Relaxed structures: Ra2LuSbO6

The amount of Ba in Ra2LuSbO6 was varied, by putting it in place of one Ra atom in cells of 70, 40 and 20 atoms. In each cell the atoms and the lattice relaxed.

Ra2LuSbO6 (Fm-3m), relaxed in AM05 (VASP):
{"group": "Fm-3m", "cell": {"a": 8.44}, "sites": [["Lu", "4a", 0, 0, 0], ["O", "24e", 0, 0, 0.2613], ["Ra", "8c", 0.25, 0.25, 0.25], ["Sb", "4b", 0, 0, 0.5]]}

Ra2LuSbO6 (Fm-3m), relaxed in r2SCAN+rVV10 (our DFT code):
{"group": "Fm-3m", "cell": {"a": 8.426}, "sites": [["Lu", "4a", 0, 0, 0], ["O", "24e", 0, 0, 0.262], ["Ra", "8c", 0.25, 0.25, 0.25], ["Sb", "4b", 0, 0, 0.5]]}

Ba substituting for Ra in Ra2LuSbO6 (Fm-3m), 7.14% Ba, relaxed in HSE06 (our DFT code):
{"group": "R3", "cell": {"a": 15.785, "c": 14.614}, "sites": [["Ba", "3a", 0, 0, 0.0357], ["Lu", "3a", 0, 0, 0.2853], ["Lu", "9b", 0.0475, 0.2377, 0.9525], ["Lu", "9b", 0.1427, 0.7143, 0.2858], ["O", "9b", 0.005, 0.4989, 0.0402], ["O", "9b", 0.0169, 0.6137, 0.3731], ["O", "9b", 0.0225, 0.1123, 0.8658], ["O", "9b", 0.0251, 0.1253, 0.3734], ["O", "9b", 0.0303, 0.6238, 0.8645], ["O", "9b", 0.065, 0.8532, 0.0398], ["O", "9b", 0.0705, 0.351, 0.5315], ["O", "9b", 0.0725, 0.3631, 0.0402], ["O", "9b", 0.0775, 0.8621, 0.5313], ["O", "9b", 0.113, 0.0904, 0.7072], ["O", "9b", 0.1243, 0.0994, 0.1972], ["O", "9b", 0.1656, 0.827, 0.8645], ["O", "9b", 0.1857, 0.4539, 0.1983], ["O", "9b", 0.1962, 0.4525, 0.7065], ["Ra", "3a", 0, 0, 0.5358], ["Ra", "9b", 0.0475, 0.2379, 0.2023], ["Ra", "9b", 0.0476, 0.2382, 0.7024], ["Ra", "9b", 0.1429, 0.7141, 0.5358], ["Ra", "9b", 0.143, 0.7144, 0.0357], ["Sb", "3a", 0, 0, 0.7863], ["Sb", "9b", 0.0476, 0.2381, 0.4524], ["Sb", "9b", 0.1434, 0.7141, 0.7855]]}

Ba substituting for Ra in Ra2LuSbO6 (Fm-3m), 7.14% Ba, relaxed in PBEsol (our DFT code):
{"group": "R3", "cell": {"a": 15.74, "c": 14.572}, "sites": [["Ba", "3a", 0, 0, 0.0357], ["Lu", "3a", 0, 0, 0.2853], ["Lu", "9b", 0.0475, 0.2377, 0.9525], ["Lu", "9b", 0.1428, 0.7143, 0.2858], ["O", "9b", 0.0042, 0.499, 0.0394], ["O", "9b", 0.0181, 0.6146, 0.3724], ["O", "9b", 0.0227, 0.1133, 0.8666], ["O", "9b", 0.0249, 0.1243, 0.3726], ["O", "9b", 0.0293, 0.623, 0.8652], ["O", "9b", 0.0659, 0.854, 0.0392], ["O", "9b", 0.0706, 0.352, 0.5322], ["O", "9b", 0.0724, 0.3622, 0.0395], ["O", "9b", 0.0765, 0.8613, 0.5321], ["O", "9b", 0.1139, 0.0911, 0.7065], ["O", "9b", 0.1233, 0.0987, 0.1977], ["O", "9b", 0.1659, 0.828, 0.8652], ["O", "9b", 0.1864, 0.4536, 0.1988], ["O", "9b", 0.1954, 0.4528, 0.7059], ["Ra", "3a", 0, 0, 0.5358], ["Ra", "9b", 0.0475, 0.2379, 0.2023], ["Ra", "9b", 0.0477, 0.2382, 0.7025], ["Ra", "9b", 0.1429, 0.7141, 0.5358], ["Ra", "9b", 0.1429, 0.7144, 0.0356], ["Sb", "3a", 0, 0, 0.7863], ["Sb", "9b", 0.0476, 0.2381, 0.4524], ["Sb", "9b", 0.1433, 0.7141, 0.7855]]}

Ba substituting for Ra in Ra2LuSbO6 (Fm-3m), 7.14% Ba, relaxed in r2SCAN (our DFT code):
{"group": "R3", "cell": {"a": 15.808, "c": 14.635}, "sites": [["Ba", "3a", 0, 0, 0.0357], ["Lu", "3a", 0, 0, 0.2852], ["Lu", "9b", 0.0475, 0.2377, 0.9525], ["Lu", "9b", 0.1428, 0.7143, 0.2858], ["O", "9b", 0.0047, 0.4989, 0.0398], ["O", "9b", 0.0174, 0.6141, 0.3728], ["O", "9b", 0.0226, 0.1127, 0.8662], ["O", "9b", 0.025, 0.1249, 0.373], ["O", "9b", 0.03, 0.6235, 0.8647], ["O", "9b", 0.0654, 0.8536, 0.0396], ["O", "9b", 0.0705, 0.3513, 0.5318], ["O", "9b", 0.0725, 0.3628, 0.04], ["O", "9b", 0.0771, 0.8617, 0.5317], ["O", "9b", 0.1133, 0.0906, 0.707], ["O", "9b", 0.1239, 0.0991, 0.1973], ["O", "9b", 0.1657, 0.8274, 0.8648], ["O", "9b", 0.1859, 0.4537, 0.1984], ["O", "9b", 0.1959, 0.4527, 0.7063], ["Ra", "3a", 0, 0, 0.5358], ["Ra", "9b", 0.0475, 0.2379, 0.2022], ["Ra", "9b", 0.0476, 0.2382, 0.7024], ["Ra", "9b", 0.1429, 0.7141, 0.5358], ["Ra", "9b", 0.143, 0.7144, 0.0357], ["Sb", "3a", 0, 0, 0.7864], ["Sb", "9b", 0.0477, 0.2381, 0.4524], ["Sb", "9b", 0.1433, 0.7141, 0.7854]]}

Ba substituting for Ra in Ra2LuSbO6 (Fm-3m), 7.14% Ba, relaxed in r2SCAN+rVV10 (our DFT code):
{"group": "R3", "cell": {"a": 15.752, "c": 14.584}, "sites": [["Ba", "3a", 0, 0, 0.0357], ["Lu", "3a", 0, 0, 0.2852], ["Lu", "9b", 0.0475, 0.2377, 0.9525], ["Lu", "9b", 0.1428, 0.7143, 0.2857], ["O", "9b", 0.0046, 0.499, 0.0397], ["O", "9b", 0.0176, 0.6141, 0.3727], ["O", "9b", 0.0226, 0.1127, 0.8662], ["O", "9b", 0.025, 0.1248, 0.3729], ["O", "9b", 0.0298, 0.6234, 0.8648], ["O", "9b", 0.0654, 0.8536, 0.0395], ["O", "9b", 0.0705, 0.3515, 0.5319], ["O", "9b", 0.0725, 0.3627, 0.0399], ["O", "9b", 0.077, 0.8617, 0.5317], ["O", "9b", 0.1134, 0.0907, 0.7069], ["O", "9b", 0.1238, 0.0991, 0.1974], ["O", "9b", 0.1658, 0.8275, 0.8649], ["O", "9b", 0.1859, 0.4536, 0.1985], ["O", "9b", 0.1959, 0.4527, 0.7062], ["Ra", "3a", 0, 0, 0.5358], ["Ra", "9b", 0.0475, 0.2379, 0.2022], ["Ra", "9b", 0.0476, 0.2382, 0.7025], ["Ra", "9b", 0.1429, 0.7141, 0.5358], ["Ra", "9b", 0.143, 0.7144, 0.0357], ["Sb", "3a", 0, 0, 0.7864], ["Sb", "9b", 0.0477, 0.2381, 0.4524], ["Sb", "9b", 0.1434, 0.7141, 0.7855]]}

Ba substituting for Ra in Ra2LuSbO6 (Fm-3m), 12.5% Ba, relaxed in HSE06 (our DFT code):
{"group": "P-43m", "cell": {"a": 8.433}, "sites": [["Ba", "1a", 0, 0, 0], ["Lu", "4e", 0.2494, 0.2494, 0.2494], ["O", "12i", 0.0127, 0.2486, 0.7514], ["O", "12i", 0.2496, 0.2496, 0.5132], ["Ra", "1b", 0.5, 0.5, 0.5], ["Ra", "3c", 0, 0.5, 0.5], ["Ra", "3d", 0, 0, 0.5], ["Sb", "4e", 0.2494, 0.2494, 0.7506]]}

Ba substituting for Ra in Ra2LuSbO6 (Fm-3m), 12.5% Ba, relaxed in PBEsol (our DFT code):
{"group": "P-43m", "cell": {"a": 8.409}, "sites": [["Ba", "1a", 0, 0, 0], ["Lu", "4e", 0.2496, 0.2496, 0.2496], ["O", "12i", 0.0106, 0.2485, 0.7515], ["O", "12i", 0.2496, 0.2496, 0.5112], ["Ra", "1b", 0.5, 0.5, 0.5], ["Ra", "3c", 0, 0.5, 0.5], ["Ra", "3d", 0, 0, 0.5], ["Sb", "4e", 0.2494, 0.2494, 0.7506]]}

Ba substituting for Ra in Ra2LuSbO6 (Fm-3m), 12.5% Ba, relaxed in r2SCAN (our DFT code):
{"group": "P-43m", "cell": {"a": 8.445}, "sites": [["Ba", "1a", 0, 0, 0], ["Lu", "4e", 0.2495, 0.2495, 0.2495], ["O", "12i", 0.0118, 0.2485, 0.7515], ["O", "12i", 0.2496, 0.2496, 0.5126], ["Ra", "1b", 0.5, 0.5, 0.5], ["Ra", "3c", 0, 0.5, 0.5], ["Ra", "3d", 0, 0, 0.5], ["Sb", "4e", 0.2494, 0.2494, 0.7506]]}

Ba substituting for Ra in Ra2LuSbO6 (Fm-3m), 25% Ba, relaxed in HSE06 (our DFT code):
{"group": "P-4m2", "cell": {"a": 5.955, "c": 8.422}, "sites": [["Ba", "1d", 0, 0, 0.5], ["Lu", "2g", 0, 0.5, 0.2511], ["O", "2g", 0, 0.5, 0.5123], ["O", "2g", 0, 0.5, 0.9865], ["O", "8l", 0.236, 0.2618, 0.7482], ["Ra", "1a", 0, 0, 0], ["Ra", "1b", 0.5, 0.5, 0], ["Ra", "1c", 0.5, 0.5, 0.5], ["Sb", "2g", 0, 0.5, 0.7488]]}

Ba substituting for Ra in Ra2LuSbO6 (Fm-3m), 25% Ba, relaxed in PBEsol (our DFT code):
{"group": "P-4m2", "cell": {"a": 5.939, "c": 8.398}, "sites": [["Ba", "1d", 0, 0, 0.5], ["Lu", "2g", 0, 0.5, 0.2508], ["O", "2g", 0, 0.5, 0.5102], ["O", "2g", 0, 0.5, 0.9885], ["O", "8l", 0.2379, 0.2596, 0.7481], ["Ra", "1a", 0, 0, 0], ["Ra", "1b", 0.5, 0.5, 0], ["Ra", "1c", 0.5, 0.5, 0.5], ["Sb", "2g", 0, 0.5, 0.7488]]}

Ba substituting for Ra in Ra2LuSbO6 (Fm-3m), 25% Ba, relaxed in r2SCAN (our DFT code):
{"group": "P-4m2", "cell": {"a": 5.963, "c": 8.433}, "sites": [["Ba", "1d", 0, 0, 0.5], ["Lu", "2g", 0, 0.5, 0.251], ["O", "2g", 0, 0.5, 0.5114], ["O", "2g", 0, 0.5, 0.9871], ["O", "8l", 0.2367, 0.2609, 0.7481], ["Ra", "1a", 0, 0, 0], ["Ra", "1b", 0.5, 0.5, 0], ["Ra", "1c", 0.5, 0.5, 0.5], ["Sb", "2g", 0, 0.5, 0.7487]]}

Ba substituting for Ra in Ra2LuSbO6 (Fm-3m), 25% Ba, relaxed in AM05 (VASP):
{"group": "P-4m2", "cell": {"a": 5.954, "c": 8.419}, "sites": [["Ba", "1d", 0, 0, 0.5], ["Lu", "2g", 0, 0.5, 0.2508], ["O", "2g", 0, 0.5, 0.5105], ["O", "2g", 0, 0.5, 0.988], ["O", "8l", 0.2377, 0.2601, 0.748], ["Ra", "1a", 0, 0, 0], ["Ra", "1b", 0.5, 0.5, 0], ["Ra", "1c", 0.5, 0.5, 0.5], ["Sb", "2g", 0, 0.5, 0.7488]]}

Ba substituting for Ra in Ra2LuSbO6 (Fm-3m), 25% Ba, relaxed in r2SCAN+rVV10 (our DFT code):
{"group": "P-4m2", "cell": {"a": 5.943, "c": 8.404}, "sites": [["Ba", "1d", 0, 0, 0.5], ["Lu", "2g", 0, 0.5, 0.2509], ["O", "2g", 0, 0.5, 0.5112], ["O", "2g", 0, 0.5, 0.9874], ["O", "8l", 0.237, 0.2608, 0.748], ["Ra", "1a", 0, 0, 0], ["Ra", "1b", 0.5, 0.5, 0], ["Ra", "1c", 0.5, 0.5, 0.5], ["Sb", "2g", 0, 0.5, 0.7487]]}
